Relaxed structures: Im-3m V(110) on Pnnm PtGe2(110)

12 cells of V(110) on 3 of PtGe2(110), with [2-2-1] along [001]; the film is strained by +0.6% and −1.4% in the plane and +0.7% along its normal. The learned potential PET-MAD placed the film on the substrate, for up to three pairs of terminations. DFT then relaxed up to 6 Å on each side of the interface, with the rest of the substrate held and the rest of the film rigid, and the same atoms of each slab alone.

The interface (Ge36Pt18V72), relaxed in r2SCAN+rVV10:
126
Lattice="-8.8156 0 0 -2.9385 -8.4735 0 0 0 38.4" pbc="T T F"
Ge -8.814 -3.143 7.585
Ge -5.875 -3.143 7.585
Ge -2.937 -3.143 7.585
Ge -10.284 -7.282 8.325
Ge -7.345 -7.282 8.325
Ge -4.407 -7.282 8.325
Pt -10.283 -4.918 9.005
Pt -7.345 -4.918 9.005
Pt -4.406 -4.918 9.005
Pt -8.817 -0.744 9.005
Pt -5.878 -0.744 9.005
Pt -2.939 -0.744 9.005
Ge -7.347 -2.563 9.956
Ge -4.409 -2.563 9.956
Ge -1.47 -2.563 9.956
Ge -8.815 -5.615 10.927
Ge -5.877 -5.615 10.927
Ge -2.938 -5.615 10.927
Ge -8.814 -8.073 11.252
Ge -5.876 -8.073 11.252
Ge -2.937 -8.073 11.252
Ge -7.346 -2.677 12.424
Ge -4.407 -2.677 12.424
Ge -1.469 -2.677 12.424
Pt -8.816 -4.56 13.209
Pt -5.877 -4.56 13.209
Pt -2.938 -4.56 13.209
Pt -7.346 -0.323 13.209
Pt -4.408 -0.323 13.209
Pt -1.469 -0.323 13.209
Ge -4.426 -6.454 13.917
Ge -10.288 -6.445 13.939
Ge -7.353 -6.443 13.936
Ge -8.827 -1.001 15.183
Ge -5.865 -1.015 15.194
Ge -2.93 -1.003 15.228
Ge -8.798 -3.489 15.497
Ge -5.895 -3.489 15.467
Ge -2.878 -3.5 15.489
Ge -4.437 -6.594 16.341
Ge -10.273 -6.61 16.377
Ge -7.31 -6.627 16.379
Pt -4.387 -4.232 17.312
Pt -2.978 -8.281 17.423
Pt -8.812 -8.384 17.489
Pt -10.237 -4.236 17.505
Pt -7.336 -4.164 17.454
Pt -5.888 -8.352 17.576
Ge -7.497 -1.756 18.221
Ge -4.528 -2.009 18.296
Ge -1.593 -1.876 18.28
Ge -8.685 -6.032 18.555
Ge -5.733 -5.896 18.605
Ge -2.812 -5.941 18.698
V -10.638 -8.222 20.193
V -4.893 -4.049 20.22
V -2.442 -3.399 20.238
V -8.752 -2.737 20.243
V -6.193 -1.894 20.341
V -1.231 -0.496 20.338
V -8.275 -7.683 20.402
V -7.325 -4.824 20.41
V -3.61 -1.253 20.441
V -9.856 -5.385 20.603
V -5.923 -7.072 20.657
V -3.579 -6.217 20.951
V -6.802 -3.37 22.446
V -4.368 -2.689 22.439
V -1.844 -1.986 22.433
V -8.195 -1.291 22.403
V -10.208 -6.934 22.541
V -7.822 -6.208 22.533
V -9.226 -4.041 22.486
V -5.795 -0.585 22.464
V -6.319 -8.392 22.6
V -3.849 -7.718 22.644
V -5.435 -5.465 22.601
V -2.891 -4.71 22.588
V -6.311 -1.968 24.549
V -10.662 -8.333 24.606
V -8.264 -7.625 24.613
V -9.726 -5.483 24.641
V -7.306 -4.772 24.62
V -4.863 -4.07 24.619
V -2.387 -3.375 24.594
V -8.752 -2.673 24.557
V -3.844 -1.284 24.587
V -1.355 -0.583 24.601
V -5.833 -6.921 24.666
V -3.368 -6.202 24.678
V -6.302 -8.32 26.719
V -3.853 -7.614 26.719
V -10.22 -6.908 26.719
V -7.771 -6.202 26.719
V -5.322 -5.496 26.719
V -2.873 -4.79 26.719
V -9.24 -4.083 26.719
V -6.792 -3.377 26.719
V -4.343 -2.671 26.719
V -1.894 -1.965 26.719
V -8.261 -1.259 26.719
V -5.812 -0.553 26.719
V -10.707 -8.326 28.864
V -8.259 -7.62 28.864
V -5.81 -6.914 28.864
V -3.361 -6.207 28.864
V -9.728 -5.501 28.864
V -7.279 -4.795 28.864
V -4.83 -4.089 28.864
V -2.381 -3.383 28.864
V -8.748 -2.677 28.864
V -6.3 -1.971 28.864
V -3.851 -1.265 28.864
V -1.402 -0.558 28.864
V -6.298 -8.328 30.843
V -3.849 -7.621 30.843
V -10.216 -6.915 30.843
V -7.767 -6.209 30.843
V -5.318 -5.503 30.843
V -2.87 -4.797 30.843
V -9.236 -4.091 30.843
V -6.788 -3.385 30.843
V -4.339 -2.679 30.843
V -1.89 -1.972 30.843
V -8.257 -1.266 30.843
V -5.808 -0.56 30.843

The strained slab of Im-3m V(110) alone (V72), relaxed in r2SCAN+rVV10:
72
Lattice="-8.8156 0 0 -2.9385 -8.4735 0 0 0 24" pbc="T T F"
V -10.754 -8.374 6.852
V -8.305 -7.668 6.852
V -5.856 -6.962 6.852
V -3.407 -6.256 6.852
V -9.774 -5.549 6.852
V -7.325 -4.843 6.852
V -4.876 -4.137 6.852
V -2.428 -3.431 6.852
V -8.794 -2.725 6.852
V -6.346 -2.019 6.852
V -3.897 -1.313 6.852
V -1.448 -0.607 6.852
V -6.345 -8.374 8.86
V -3.897 -7.668 8.86
V -10.263 -6.961 8.86
V -7.814 -6.255 8.86
V -5.366 -5.549 8.86
V -2.917 -4.843 8.86
V -9.284 -4.137 8.86
V -6.835 -3.431 8.86
V -4.386 -2.725 8.86
V -1.938 -2.018 8.86
V -8.304 -1.312 8.86
V -5.856 -0.606 8.86
V -10.752 -8.374 10.964
V -8.304 -7.668 10.964
V -5.855 -6.961 10.964
V -3.406 -6.255 10.964
V -9.773 -5.549 10.964
V -7.324 -4.843 10.964
V -4.875 -4.137 10.964
V -2.427 -3.431 10.964
V -8.793 -2.725 10.964
V -6.345 -2.018 10.964
V -3.896 -1.312 10.964
V -1.447 -0.606 10.964
V -6.346 -8.374 13.048
V -3.897 -7.668 13.048
V -10.264 -6.962 13.048
V -7.815 -6.256 13.048
V -5.366 -5.55 13.048
V -2.917 -4.844 13.048
V -9.284 -4.138 13.048
V -6.835 -3.432 13.048
V -4.387 -2.725 13.048
V -1.938 -2.019 13.048
V -8.305 -1.313 13.048
V -5.856 -0.607 13.048
V -10.751 -8.38 15.194
V -8.302 -7.674 15.194
V -5.854 -6.968 15.194
V -3.405 -6.262 15.194
V -9.772 -5.556 15.194
V -7.323 -4.849 15.194
V -4.874 -4.143 15.194
V -2.425 -3.437 15.194
V -8.792 -2.731 15.194
V -6.343 -2.025 15.194
V -3.895 -1.319 15.194
V -1.446 -0.613 15.194
V -6.342 -8.382 17.172
V -3.893 -7.676 17.172
V -10.26 -6.969 17.172
V -7.811 -6.263 17.172
V -5.362 -5.557 17.172
V -2.913 -4.851 17.172
V -9.28 -4.145 17.172
V -6.831 -3.439 17.172
V -4.383 -2.733 17.172
V -1.934 -2.027 17.172
V -8.301 -1.32 17.172
V -5.852 -0.614 17.172
